Relaxed point defects in BaSc2Te4 (Pnma)

Each is one defect in a periodic cell, named by the atoms that it adds and removes. Nearby atoms may have rearranged, and its site needn't be the most stable one. Unless it was free, the lattice is the bulk crystal's, which may come from another functional.

Ba in place of one Te atom (Ba13Sc24Te47, charge +4), loosely relaxed in r2SCAN+rVV10:
84
Lattice="0 -12.8519 0 -13.3499 0 0 0 0 -15.5946" pbc="T T T"
Te -11.795 -9.769 -15.236
Te -11.684 -5.358 -15.221
Te -11.804 -0.951 -15.228
Te -7.887 -9.631 -14.565
Te -7.876 -1.084 -14.561
Te -7.87 -5.353 -14.475
Sc -1.046 -5.355 -14.12
Sc -1.169 -9.615 -14.011
Sc -1.177 -1.096 -14.006
Sc -5.926 -11.771 -13.906
Sc -5.922 -7.43 -13.819
Sc -5.921 -3.271 -13.814
Te -3.934 -5.356 -13.252
Te -4.024 -9.618 -13.238
Te -4.028 -1.087 -13.234
Ba -10.211 -7.521 -12.919
Ba -10.211 -3.194 -12.918
Ba -10.213 -11.787 -12.71
Te -0.37 -7.496 -12.262
Te -0.37 -3.212 -12.258
Te -0.412 -11.781 -12.228
Te -7.045 -11.781 -11.204
Te -7.066 -7.521 -11.194
Te -7.067 -3.191 -11.191
Ba -3.515 -11.781 -10.453
Ba -3.499 -7.501 -10.455
Ba -3.499 -3.212 -10.455
Te -10.638 -5.356 -10.159
Te -10.636 -9.621 -10.072
Te -10.635 -1.093 -10.068
Sc -12.613 -11.781 -9.491
Sc -12.598 -7.486 -9.516
Sc -12.598 -3.226 -9.512
Sc -7.753 -5.357 -9.369
Sc -7.732 -9.645 -9.328
Sc -7.731 -1.064 -9.328
Te -1.167 -9.636 -8.961
Te -1.175 -5.355 -8.973
Te -1.168 -1.072 -8.961
Te -5.049 -9.636 -8.196
Te -5.056 -5.356 -8.22
Te -5.047 -1.078 -8.195
Te -8.272 -3.243 -7.45
Te -8.265 -11.781 -7.415
Te -8.273 -7.47 -7.449
Te -12.167 -11.782 -6.651
Te -12.184 -7.48 -6.659
Te -12.188 -3.236 -6.656
Sc -5.569 -11.783 -6.326
Sc -5.598 -7.476 -6.315
Sc -5.594 -3.238 -6.315
Sc -0.745 -9.647 -6.13
Sc -0.753 -5.358 -6.14
Sc -0.742 -1.068 -6.13
Te -2.7 -11.783 -5.487
Te -2.698 -7.518 -5.521
Te -2.696 -3.193 -5.515
Ba -9.842 -9.574 -5.325
Ba -9.841 -1.145 -5.331
Ba -9.789 -5.354 -5.165
Te -6.371 -9.652 -4.449
Te -6.259 -5.358 -4.411
Te -6.367 -1.06 -4.445
Te -12.872 -9.708 -3.357
Te -12.859 -5.358 -3.396
Te -12.862 -1.003 -3.355
Ba -3.165 -9.625 -2.777
Ba -2.963 -5.359 -2.794
Ba -3.159 -1.085 -2.773
Te -9.334 -7.613 -2.353
Te -9.337 -3.112 -2.351
Sc -7.032 -9.189 -1.713
Sc -7.397 -5.369 -1.725
Sc -7.039 -1.541 -1.717
Sc -12.259 -7.491 -1.518
Sc -12.263 -3.224 -1.516
Sc -13.004 -11.784 -1.387
Ba -9.475 -11.802 -1.264
Te -5.769 -11.787 -1.273
Te -5.242 -7.293 -1.051
Te -5.242 -3.428 -1.05
Te -1.566 -7.531 -0.425
Te -1.57 -3.182 -0.425
Te -2.106 -11.781 -0.257

Ba in place of one Te atom (Ba13Sc24Te47, charge +3, atomic moments summing to 0.6 μB), relaxed in r2SCAN+rVV10:
84
Lattice="0 -12.8519 0 -13.3499 0 0 0 0 -15.5946" pbc="T T T"
Te -11.797 -9.762 -15.23
Te -11.689 -5.36 -15.214
Te -11.802 -0.953 -15.228
Te -7.89 -9.627 -14.548
Te -7.874 -5.354 -14.463
Te -7.885 -1.08 -14.545
Sc -1.051 -5.356 -14.122
Sc -1.17 -9.61 -14.016
Sc -1.174 -1.103 -14.014
Sc -5.938 -11.773 -13.922
Sc -5.93 -7.433 -13.839
Sc -5.931 -3.268 -13.842
Te -3.94 -5.355 -13.261
Te -4.02 -9.623 -13.244
Te -4.023 -1.085 -13.245
Ba -10.204 -7.518 -12.923
Ba -10.204 -3.197 -12.925
Ba -10.203 -11.785 -12.73
Te -0.37 -7.496 -12.252
Te -0.369 -3.215 -12.251
Te -0.409 -11.781 -12.228
Te -7.051 -11.781 -11.202
Te -7.063 -7.516 -11.188
Te -7.062 -3.195 -11.189
Ba -3.512 -11.783 -10.46
Ba -3.499 -7.499 -10.466
Ba -3.5 -3.214 -10.467
Te -10.64 -5.356 -10.161
Te -10.636 -9.625 -10.08
Te -10.636 -1.092 -10.077
Sc -12.613 -11.782 -9.487
Sc -12.594 -7.487 -9.507
Sc -12.595 -3.226 -9.505
Sc -7.753 -5.356 -9.36
Sc -7.729 -9.643 -9.322
Sc -7.73 -1.07 -9.323
Te -1.168 -9.635 -8.96
Te -1.173 -5.355 -8.97
Te -1.168 -1.075 -8.96
Te -5.039 -9.636 -8.208
Te -5.051 -5.357 -8.233
Te -5.04 -1.082 -8.209
Te -8.269 -11.783 -7.413
Te -8.276 -7.47 -7.442
Te -8.275 -3.243 -7.439
Te -12.172 -7.485 -6.652
Te -12.173 -3.231 -6.651
Te -12.155 -11.785 -6.646
Sc -5.568 -11.785 -6.332
Sc -5.593 -7.476 -6.318
Sc -5.588 -3.24 -6.317
Sc -0.737 -9.647 -6.126
Sc -0.738 -5.359 -6.132
Sc -0.736 -1.069 -6.126
Te -2.697 -11.783 -5.485
Te -2.689 -7.515 -5.514
Te -2.686 -3.197 -5.51
Ba -9.831 -9.565 -5.312
Ba -9.822 -1.153 -5.304
Ba -9.79 -5.358 -5.128
Te -6.342 -9.649 -4.463
Te -6.337 -1.069 -4.464
Te -6.243 -5.359 -4.432
Te -12.885 -9.714 -3.355
Te -12.881 -5.358 -3.392
Te -12.88 -0.999 -3.353
Ba -3.186 -9.62 -2.763
Ba -2.988 -5.356 -2.781
Ba -3.186 -1.091 -2.76
Te -9.361 -7.589 -2.358
Te -9.363 -3.145 -2.357
Sc -7.05 -9.174 -1.723
Sc -7.394 -5.365 -1.727
Sc -7.067 -1.539 -1.731
Sc -12.251 -7.49 -1.525
Sc -12.249 -3.226 -1.524
Sc -13.006 -11.783 -1.377
Te -5.763 -11.78 -1.284
Ba -9.463 -11.791 -1.228
Te -5.242 -7.284 -1.055
Te -5.251 -3.428 -1.061
Te -1.576 -7.527 -0.428
Te -1.574 -3.188 -0.428
Te -2.117 -11.781 -0.249

Ba in place of one Sc atom (Ba13Sc23Te48, charge -1), loosely relaxed in r2SCAN+rVV10:
84
Lattice="0 -12.8519 0 -13.3499 0 0 0 0 -15.5946" pbc="T T T"
Te -11.725 -9.648 -15.2
Te -11.75 -5.356 -15.218
Te -11.728 -1.066 -15.2
Te -7.833 -9.64 -14.451
Te -7.785 -5.346 -14.487
Te -7.834 -1.06 -14.451
Sc -1.072 -9.66 -14.096
Sc -1.081 -5.352 -14.09
Sc -1.074 -1.046 -14.096
Sc -5.903 -11.769 -13.874
Sc -5.889 -7.502 -13.894
Sc -5.889 -3.183 -13.892
Te -3.952 -9.645 -13.256
Te -3.946 -5.351 -13.299
Te -3.953 -1.054 -13.258
Ba -10.139 -7.429 -13.054
Ba -10.143 -3.279 -13.051
Ba -10.177 -11.784 -12.922
Te -0.401 -11.778 -12.302
Te -0.362 -7.494 -12.259
Te -0.361 -3.209 -12.258
Te -7.006 -11.779 -11.159
Te -6.985 -7.451 -11.189
Te -6.982 -3.256 -11.187
Ba -3.496 -7.475 -10.489
Ba -3.495 -3.232 -10.491
Ba -3.41 -11.782 -10.431
Te -10.427 -9.326 -10.345
Te -10.425 -1.382 -10.342
Te -10.616 -5.355 -10.173
Sc -12.579 -7.461 -9.538
Sc -12.576 -3.245 -9.537
Ba -12.217 -11.78 -9.275
Sc -7.727 -9.599 -9.347
Sc -7.74 -5.355 -9.318
Sc -7.724 -1.109 -9.345
Te -1.24 -9.481 -8.871
Te -1.161 -5.351 -8.948
Te -1.239 -1.227 -8.87
Te -5.06 -9.642 -8.199
Te -5.045 -5.356 -8.192
Te -5.059 -1.073 -8.198
Te -8.436 -11.78 -7.473
Te -8.301 -7.49 -7.397
Te -8.3 -3.22 -7.397
Te -12.173 -7.504 -6.648
Te -12.174 -3.211 -6.647
Sc -5.681 -11.783 -6.325
Sc -5.618 -7.502 -6.299
Sc -5.618 -3.213 -6.297
Te -12.301 -11.785 -6.102
Sc -0.749 -5.357 -6.087
Sc -0.822 -9.599 -6.047
Sc -0.821 -1.114 -6.045
Te -2.801 -11.781 -5.472
Te -2.746 -7.46 -5.425
Te -2.747 -3.249 -5.423
Ba -9.861 -9.619 -5.087
Ba -9.857 -5.356 -5.123
Ba -9.86 -1.094 -5.089
Te -6.335 -9.649 -4.449
Te -6.311 -5.359 -4.446
Te -6.336 -1.069 -4.447
Te -12.983 -5.36 -3.364
Te -13.04 -9.572 -3.288
Te -13.04 -1.148 -3.288
Ba -3.199 -9.636 -2.682
Ba -3.199 -1.069 -2.681
Ba -3.176 -5.354 -2.65
Te -9.409 -11.786 -2.32
Te -9.399 -7.493 -2.31
Te -9.4 -3.224 -2.31
Sc -7.441 -9.655 -1.717
Sc -7.426 -5.365 -1.747
Sc -7.441 -1.078 -1.716
Sc -12.311 -11.784 -1.511
Sc -12.311 -7.49 -1.492
Sc -12.31 -3.227 -1.493
Te -5.516 -11.785 -1.155
Te -5.514 -7.511 -1.171
Te -5.513 -3.207 -1.17
Te -1.652 -11.781 -0.445
Te -1.65 -7.498 -0.397
Te -1.651 -3.209 -0.397

Sc in place of one Te atom (Ba12Sc25Te47, charge +1, atomic moments summing to 1.5 μB), loosely relaxed in r2SCAN+rVV10:
84
Lattice="0 -12.8519 0 -13.3499 0 0 0 0 -15.5946" pbc="T T T"
Te -11.744 -9.635 -15.191
Te -11.742 -5.356 -15.209
Te -11.744 -1.079 -15.191
Te -7.851 -5.356 -14.469
Te -7.859 -9.636 -14.402
Te -7.857 -1.07 -14.401
Sc -1.098 -9.634 -14.092
Sc -1.081 -5.353 -14.089
Sc -1.098 -1.072 -14.092
Sc -5.916 -7.485 -13.911
Sc -5.916 -3.22 -13.912
Sc -5.964 -11.777 -13.831
Te -3.961 -5.354 -13.273
Te -3.997 -9.652 -13.228
Te -4 -1.056 -13.226
Ba -10.217 -11.782 -12.983
Ba -10.189 -7.475 -12.947
Ba -10.186 -3.243 -12.946
Te -0.427 -11.778 -12.259
Te -0.387 -7.496 -12.23
Te -0.389 -3.208 -12.23
Te -7.039 -7.384 -11.204
Te -7.047 -3.324 -11.208
Te -7.26 -11.78 -10.942
Ba -3.52 -7.499 -10.467
Ba -3.526 -3.211 -10.467
Ba -3.513 -11.781 -10.448
Te -10.655 -9.572 -10.172
Te -10.654 -1.142 -10.171
Te -10.664 -5.355 -10.12
Sc -12.668 -11.785 -9.572
Sc -12.644 -7.468 -9.499
Sc -12.648 -3.24 -9.5
Sc -7.68 -9.403 -9.327
Sc -7.78 -5.355 -9.268
Sc -7.68 -1.306 -9.328
Te -1.2 -9.628 -8.928
Te -1.213 -5.354 -8.927
Te -1.204 -1.082 -8.925
Sc -9.579 -11.78 -8.61
Te -5.083 -9.672 -8.161
Te -5.062 -5.355 -8.183
Te -5.084 -1.037 -8.16
Te -8.32 -7.471 -7.327
Te -8.318 -3.234 -7.326
Te -11.967 -11.782 -6.723
Te -12.136 -7.492 -6.653
Te -12.133 -3.216 -6.653
Sc -5.587 -7.495 -6.271
Sc -5.587 -3.215 -6.269
Sc -5.531 -11.78 -6.237
Sc -0.7 -9.596 -6.101
Sc -0.725 -5.354 -6.082
Sc -0.699 -1.112 -6.1
Te -2.653 -11.779 -5.5
Te -2.689 -7.501 -5.479
Te -2.69 -3.204 -5.479
Ba -9.777 -9.624 -5.052
Ba -9.858 -5.354 -5.052
Ba -9.781 -1.085 -5.05
Te -6.312 -9.669 -4.429
Te -6.286 -5.357 -4.425
Te -6.309 -1.042 -4.428
Te -12.95 -9.66 -3.387
Te -12.98 -5.36 -3.355
Te -12.95 -1.056 -3.384
Ba -3.157 -9.644 -2.688
Ba -3.162 -5.352 -2.682
Ba -3.158 -1.059 -2.688
Te -9.382 -11.782 -2.284
Te -9.381 -7.505 -2.294
Te -9.379 -3.206 -2.294
Sc -7.419 -9.655 -1.665
Sc -7.416 -5.36 -1.707
Sc -7.419 -1.064 -1.664
Sc -12.287 -11.783 -1.5
Sc -12.284 -7.51 -1.511
Sc -12.285 -3.205 -1.512
Te -5.492 -7.51 -1.164
Te -5.49 -3.204 -1.163
Te -5.49 -11.784 -1.086
Te -1.64 -11.78 -0.412
Te -1.636 -7.498 -0.412
Te -1.636 -3.208 -0.412

Sc in place of one Te atom (Ba12Sc25Te47, charge +3, atomic moments summing to 1.1 μB), loosely relaxed in r2SCAN+rVV10:
84
Lattice="0 -12.8519 0 -13.3499 0 0 0 0 -15.5946" pbc="T T T"
Te -11.755 -9.635 -15.194
Te -11.744 -5.356 -15.209
Te -11.755 -1.078 -15.193
Te -7.84 -5.353 -14.475
Te -7.83 -9.644 -14.384
Te -7.829 -1.06 -14.385
Sc -1.108 -9.609 -14.112
Sc -1.075 -5.352 -14.088
Sc -1.108 -1.093 -14.111
Sc -5.915 -11.774 -13.929
Sc -5.893 -7.474 -13.934
Sc -5.893 -3.226 -13.937
Te -3.95 -5.353 -13.28
Te -4 -9.652 -13.23
Te -4 -1.054 -13.231
Ba -10.222 -11.784 -12.997
Ba -10.202 -7.471 -12.971
Ba -10.197 -3.24 -12.973
Te -0.424 -11.775 -12.267
Te -0.388 -7.5 -12.227
Te -0.389 -3.204 -12.227
Te -7.056 -7.383 -11.205
Te -7.055 -3.326 -11.208
Te -7.326 -11.782 -10.832
Ba -3.586 -11.781 -10.467
Ba -3.543 -7.496 -10.48
Ba -3.54 -3.213 -10.484
Te -10.687 -9.592 -10.157
Te -10.688 -1.121 -10.164
Te -10.669 -5.356 -10.123
Sc -12.833 -11.771 -9.614
Sc -12.678 -7.423 -9.506
Sc -12.677 -3.285 -9.508
Sc -7.669 -9.336 -9.328
Sc -7.649 -1.375 -9.327
Sc -7.777 -5.353 -9.249
Te -1.22 -9.625 -8.907
Te -1.241 -5.352 -8.909
Te -1.212 -1.08 -8.909
Sc -9.573 -11.792 -8.751
Te -5.068 -5.354 -8.177
Te -5.103 -9.683 -8.148
Te -5.092 -1.031 -8.143
Te -8.32 -7.473 -7.312
Te -8.319 -3.229 -7.313
Te -11.873 -11.783 -6.817
Te -12.13 -7.471 -6.671
Te -12.131 -3.241 -6.669
Sc -5.58 -7.487 -6.259
Sc -5.579 -3.228 -6.254
Sc -5.335 -11.781 -6.169
Sc -0.671 -9.547 -6.08
Sc -0.734 -5.357 -6.061
Sc -0.671 -1.163 -6.084
Te -2.556 -11.779 -5.475
Te -2.685 -7.51 -5.482
Te -2.685 -3.197 -5.482
Ba -9.803 -9.599 -5.003
Ba -9.849 -5.355 -5.014
Ba -9.811 -1.112 -4.993
Te -6.315 -9.692 -4.453
Te -6.317 -1.018 -4.451
Te -6.286 -5.359 -4.425
Te -12.946 -9.659 -3.385
Te -12.981 -5.359 -3.355
Te -12.951 -1.059 -3.383
Ba -3.141 -9.635 -2.674
Ba -3.16 -5.352 -2.688
Ba -3.142 -1.069 -2.675
Te -9.385 -11.781 -2.271
Te -9.381 -7.506 -2.254
Te -9.379 -3.208 -2.253
Sc -7.422 -9.653 -1.66
Sc -7.412 -5.363 -1.705
Sc -7.422 -1.067 -1.66
Sc -12.29 -11.784 -1.496
Sc -12.289 -7.5 -1.506
Sc -12.291 -3.214 -1.506
Te -5.492 -7.514 -1.176
Te -5.493 -3.203 -1.178
Te -5.484 -11.783 -1.132
Te -1.634 -11.779 -0.405
Te -1.637 -7.488 -0.411
Te -1.638 -3.217 -0.409

Sc in place of one Te atom (Ba12Sc25Te47, charge +5), relaxed in r2SCAN+rVV10:
84
Lattice="0 -12.8519 0 -13.3499 0 0 0 0 -15.5946" pbc="T T T"
Te -11.811 -9.611 -15.238
Te -11.786 -5.35 -15.224
Te -11.807 -1.104 -15.239
Te -7.851 -9.627 -14.353
Te -7.858 -5.347 -14.388
Te -7.85 -1.077 -14.348
Sc -1.16 -9.576 -14.153
Sc -1.156 -1.129 -14.155
Sc -1.103 -5.351 -14.065
Sc -5.924 -11.775 -13.929
Sc -5.911 -7.469 -13.883
Sc -5.91 -3.226 -13.883
Ba -10.252 -11.774 -13.217
Te -4.007 -9.652 -13.225
Te -3.967 -5.352 -13.233
Te -4.007 -1.053 -13.223
Ba -10.227 -7.464 -12.998
Ba -10.23 -3.249 -12.986
Te -0.441 -11.777 -12.344
Te -0.41 -7.514 -12.213
Te -0.409 -3.19 -12.212
Te -7.066 -7.434 -11.14
Te -7.076 -3.261 -11.135
Te -7.126 -11.785 -11.011
Ba -3.521 -11.778 -10.459
Ba -3.534 -7.505 -10.472
Ba -3.53 -3.211 -10.468
Te -10.727 -9.528 -10.123
Te -10.675 -5.356 -10.128
Te -10.726 -1.181 -10.113
Sc -12.824 -11.787 -9.815
Sc -9.432 -11.781 -9.58
Sc -12.707 -7.363 -9.5
Sc -12.71 -3.352 -9.499
Sc -7.777 -5.356 -9.252
Sc -7.482 -9.334 -9.167
Sc -7.483 -1.369 -9.146
Te -1.289 -5.359 -8.87
Te -1.088 -9.698 -8.845
Te -1.094 -1.016 -8.845
Te -5.101 -5.357 -8.156
Te -4.94 -9.642 -8.082
Te -4.937 -1.071 -8.073
Te -8.374 -7.464 -7.31
Te -8.375 -3.254 -7.307
Te -8.243 -11.778 -7.184
Te -12.185 -7.519 -6.657
Te -12.19 -3.202 -6.653
Sc -5.662 -7.451 -6.21
Sc -5.664 -3.267 -6.206
Sc -5.428 -11.781 -6.108
Sc -0.936 -9.368 -5.986
Sc -0.74 -5.362 -6.031
Sc -0.937 -1.345 -5.989
Te -2.562 -11.781 -5.435
Te -2.807 -7.405 -5.398
Te -2.805 -3.311 -5.401
Ba -9.845 -9.586 -4.953
Ba -9.919 -5.365 -4.979
Ba -9.851 -1.127 -4.957
Te -6.307 -9.64 -4.376
Te -6.365 -5.358 -4.364
Te -6.302 -1.076 -4.369
Te -12.991 -9.684 -3.448
Te -12.996 -1.03 -3.448
Te -13.06 -5.361 -3.345
Ba -3.202 -9.64 -2.626
Ba -3.256 -5.361 -2.596
Ba -3.204 -1.061 -2.627
Te -9.441 -11.785 -2.243
Te -9.429 -7.507 -2.223
Te -9.428 -3.214 -2.223
Sc -7.472 -9.653 -1.62
Sc -7.474 -5.366 -1.629
Sc -7.471 -1.074 -1.619
Sc -12.356 -11.784 -1.515
Sc -12.335 -7.489 -1.526
Sc -12.337 -3.223 -1.534
Te -5.536 -11.785 -1.133
Te -5.55 -7.514 -1.119
Te -5.551 -3.208 -1.126
Te -1.687 -11.781 -0.411
Te -1.675 -7.47 -0.416
Te -1.681 -3.236 -0.416

Sc in place of one Te atom (Ba12Sc25Te47, charge +2, atomic moments summing to 1.7 μB), loosely relaxed in r2SCAN+rVV10:
84
Lattice="0 -12.8519 0 -13.3499 0 0 0 0 -15.5946" pbc="T T T"
Te -11.747 -9.632 -15.195
Te -11.746 -5.356 -15.21
Te -11.747 -1.082 -15.195
Te -7.84 -5.355 -14.466
Te -7.846 -9.641 -14.394
Te -7.845 -1.065 -14.393
Sc -1.098 -9.632 -14.093
Sc -1.081 -5.352 -14.085
Sc -1.099 -1.074 -14.094
Sc -5.943 -11.776 -13.88
Sc -5.901 -7.484 -13.923
Sc -5.902 -3.221 -13.926
Te -3.959 -5.354 -13.271
Te -3.999 -9.655 -13.225
Te -4.002 -1.053 -13.225
Ba -10.227 -11.784 -13.005
Ba -10.19 -7.467 -12.962
Ba -10.188 -3.25 -12.962
Te -0.428 -11.779 -12.261
Te -0.388 -7.498 -12.228
Te -0.391 -3.204 -12.226
Te -7.04 -7.373 -11.208
Te -7.044 -3.334 -11.211
Te -7.322 -11.78 -10.87
Ba -3.513 -11.781 -10.456
Ba -3.525 -7.503 -10.465
Ba -3.53 -3.207 -10.467
Te -10.668 -9.544 -10.183
Te -10.666 -1.169 -10.181
Te -10.671 -5.355 -10.121
Sc -12.688 -11.784 -9.583
Sc -12.67 -7.449 -9.503
Sc -12.673 -3.26 -9.502
Sc -7.698 -9.352 -9.339
Sc -7.791 -5.355 -9.263
Sc -7.7 -1.358 -9.344
Te -1.204 -9.63 -8.915
Te -1.238 -5.354 -8.917
Te -1.206 -1.079 -8.916
Sc -9.644 -11.777 -8.731
Te -5.108 -9.69 -8.159
Te -5.073 -5.354 -8.181
Te -5.111 -1.018 -8.158
Te -8.327 -7.469 -7.316
Te -8.326 -3.236 -7.317
Te -11.889 -11.782 -6.745
Te -12.127 -7.473 -6.662
Te -12.127 -3.236 -6.66
Sc -5.585 -7.493 -6.269
Sc -5.587 -3.216 -6.268
Sc -5.339 -11.781 -6.184
Sc -0.668 -9.56 -6.103
Sc -0.733 -5.355 -6.075
Sc -0.669 -1.151 -6.104
Te -2.564 -11.779 -5.472
Te -2.688 -7.508 -5.486
Te -2.69 -3.197 -5.486
Ba -9.809 -9.587 -5.007
Ba -9.858 -5.354 -5.028
Ba -9.814 -1.124 -5.002
Te -6.315 -9.695 -4.448
Te -6.284 -5.356 -4.426
Te -6.317 -1.015 -4.448
Te -12.955 -9.656 -3.384
Te -12.984 -5.36 -3.356
Te -12.958 -1.06 -3.382
Ba -3.151 -9.638 -2.682
Ba -3.158 -5.351 -2.682
Ba -3.153 -1.068 -2.68
Te -9.385 -11.781 -2.288
Te -9.378 -7.503 -2.268
Te -9.376 -3.212 -2.267
Sc -7.421 -9.656 -1.66
Sc -7.408 -5.362 -1.702
Sc -7.422 -1.061 -1.659
Sc -12.29 -11.783 -1.496
Sc -12.292 -7.504 -1.506
Sc -12.292 -3.211 -1.507
Te -5.49 -7.517 -1.176
Te -5.493 -3.198 -1.175
Te -5.485 -11.783 -1.106
Te -1.64 -11.779 -0.412
Te -1.638 -7.497 -0.407
Te -1.638 -3.211 -0.407

Sc in place of one Te atom (Ba12Sc25Te47, charge +4, atomic moments summing to 0.6 μB), relaxed in r2SCAN+rVV10:
84
Lattice="0 -12.8519 0 -13.3499 0 0 0 0 -15.5946" pbc="T T T"
Te -11.757 -9.634 -15.197
Te -11.745 -5.355 -15.213
Te -11.756 -1.08 -15.194
Te -7.823 -5.352 -14.472
Te -7.81 -9.644 -14.374
Te -7.812 -1.046 -14.365
Sc -1.106 -9.607 -14.116
Sc -1.069 -5.353 -14.086
Sc -1.107 -1.097 -14.113
Sc -5.877 -11.769 -13.987
Sc -5.858 -7.468 -13.984
Sc -5.879 -3.223 -13.942
Te -3.94 -5.347 -13.279
Te -3.996 -9.649 -13.226
Te -3.997 -1.05 -13.23
Ba -10.228 -11.781 -13.016
Ba -10.202 -7.467 -12.992
Ba -10.199 -3.248 -12.996
Te -0.415 -11.774 -12.267
Te -0.38 -7.506 -12.221
Te -0.388 -3.204 -12.223
Te -7.022 -7.286 -11.257
Te -7.062 -3.314 -11.207
Te -7.375 -11.772 -10.755
Ba -3.576 -11.785 -10.474
Ba -3.532 -7.494 -10.485
Ba -3.54 -3.211 -10.483
Te -10.713 -1.15 -10.18
Te -10.653 -9.585 -10.138
Te -10.667 -5.356 -10.128
Sc -12.863 -11.763 -9.618
Sc -7.642 -9.219 -9.471
Sc -12.679 -7.415 -9.505
Sc -12.696 -3.314 -9.504
Sc -7.634 -1.396 -9.296
Sc -7.787 -5.324 -9.238
Te -1.23 -9.619 -8.895
Te -1.254 -5.364 -8.898
Te -1.207 -1.083 -8.9
Sc -9.652 -11.871 -8.807
Te -5.163 -9.706 -8.165
Te -5.078 -5.358 -8.175
Te -5.085 -1.021 -8.124
Te -8.331 -7.526 -7.346
Te -8.325 -3.232 -7.291
Te -11.813 -11.782 -6.825
Te -12.125 -7.468 -6.671
Te -12.123 -3.253 -6.67
Sc -5.584 -7.493 -6.263
Sc -5.573 -3.234 -6.243
Sc -5.252 -11.791 -6.128
Sc -0.671 -9.52 -6.072
Sc -0.735 -5.359 -6.053
Sc -0.664 -1.195 -6.076
Te -2.503 -11.781 -5.46
Te -2.699 -7.511 -5.486
Te -2.687 -3.203 -5.48
Ba -9.85 -5.367 -5.001
Ba -9.823 -1.137 -4.95
Ba -9.853 -9.564 -4.912
Te -6.349 -9.717 -4.475
Te -6.326 -1.012 -4.454
Te -6.299 -5.369 -4.432
Te -12.971 -9.658 -3.373
Te -12.983 -5.36 -3.354
Te -12.954 -1.06 -3.382
Ba -3.14 -9.633 -2.674
Ba -3.159 -5.351 -2.687
Ba -3.132 -1.077 -2.67
Te -9.387 -11.785 -2.251
Te -9.383 -7.494 -2.212
Te -9.38 -3.216 -2.233
Sc -7.426 -9.655 -1.654
Sc -7.406 -5.355 -1.703
Sc -7.424 -1.072 -1.651
Sc -12.3 -11.787 -1.488
Sc -12.302 -7.496 -1.499
Sc -12.299 -3.215 -1.504
Te -5.479 -11.785 -1.172
Te -5.49 -7.516 -1.211
Te -5.49 -3.2 -1.183
Te -1.642 -11.78 -0.402
Te -1.646 -7.488 -0.405
Te -1.642 -3.219 -0.405

Sc in place of one Ba atom (Ba11Sc25Te48, charge +1), relaxed in r2SCAN+rVV10:
84
Lattice="0 -12.8519 0 -13.3499 0 0 0 0 -15.5946" pbc="T T T"
Te -11.746 -9.741 -15.177
Te -11.744 -0.973 -15.18
Sc -9.725 -11.78 -15.092
Te -11.675 -5.356 -15.149
Te -7.881 -9.691 -14.455
Te -7.88 -1.013 -14.451
Te -7.892 -5.348 -14.421
Sc -1.027 -5.351 -14.086
Sc -1.138 -9.665 -14.019
Sc -1.132 -1.04 -14.018
Sc -5.897 -11.771 -13.821
Sc -5.928 -7.423 -13.841
Sc -5.926 -3.263 -13.836
Te -3.995 -9.606 -13.258
Te -3.952 -5.351 -13.273
Te -3.993 -1.094 -13.259
Ba -10.206 -7.623 -12.845
Ba -10.206 -3.088 -12.847
Te -0.405 -11.777 -12.236
Te -0.375 -7.508 -12.238
Te -0.374 -3.195 -12.234
Te -7.053 -11.779 -11.167
Te -7.047 -7.512 -11.16
Te -7.047 -3.195 -11.159
Ba -3.513 -11.78 -10.455
Ba -3.489 -7.496 -10.445
Ba -3.488 -3.212 -10.445
Te -10.636 -5.355 -10.155
Te -10.623 -9.65 -10.064
Te -10.622 -1.061 -10.063
Sc -12.529 -11.781 -9.566
Sc -12.563 -7.528 -9.494
Sc -12.561 -3.181 -9.492
Sc -7.76 -9.667 -9.311
Sc -7.771 -5.353 -9.309
Sc -7.758 -1.039 -9.312
Te -1.162 -9.645 -8.958
Te -1.162 -1.061 -8.957
Te -1.15 -5.354 -8.949
Te -5.052 -9.631 -8.185
Te -5.061 -5.357 -8.206
Te -5.051 -1.081 -8.184
Te -8.283 -11.78 -7.367
Te -8.292 -7.488 -7.394
Te -8.293 -3.219 -7.395
Te -12.196 -11.782 -6.649
Te -12.193 -7.484 -6.63
Te -12.194 -3.23 -6.627
Sc -5.581 -11.782 -6.305
Sc -5.605 -7.481 -6.293
Sc -5.605 -3.231 -6.293
Sc -0.767 -9.639 -6.122
Sc -0.773 -5.357 -6.101
Sc -0.767 -1.072 -6.122
Te -2.709 -11.781 -5.456
Te -2.719 -7.495 -5.454
Te -2.719 -3.214 -5.457
Ba -9.863 -9.629 -5.172
Ba -9.864 -1.083 -5.173
Ba -9.827 -5.356 -5.126
Te -6.312 -9.642 -4.443
Te -6.283 -5.356 -4.402
Te -6.314 -1.069 -4.44
Te -12.974 -9.597 -3.369
Te -12.97 -1.12 -3.37
Te -12.949 -5.359 -3.347
Ba -3.17 -9.63 -2.693
Ba -3.128 -5.353 -2.663
Ba -3.171 -1.078 -2.693
Te -9.398 -11.782 -2.295
Te -9.369 -7.516 -2.323
Te -9.37 -3.202 -2.323
Sc -7.332 -9.578 -1.755
Sc -7.338 -1.148 -1.753
Sc -7.425 -5.364 -1.694
Sc -12.512 -11.784 -1.601
Sc -12.242 -7.465 -1.5
Sc -12.244 -3.247 -1.5
Te -5.503 -11.786 -1.137
Te -5.474 -7.483 -1.099
Te -5.478 -3.233 -1.1
Te -1.721 -11.78 -0.383
Te -1.578 -7.521 -0.383
Te -1.578 -3.187 -0.385
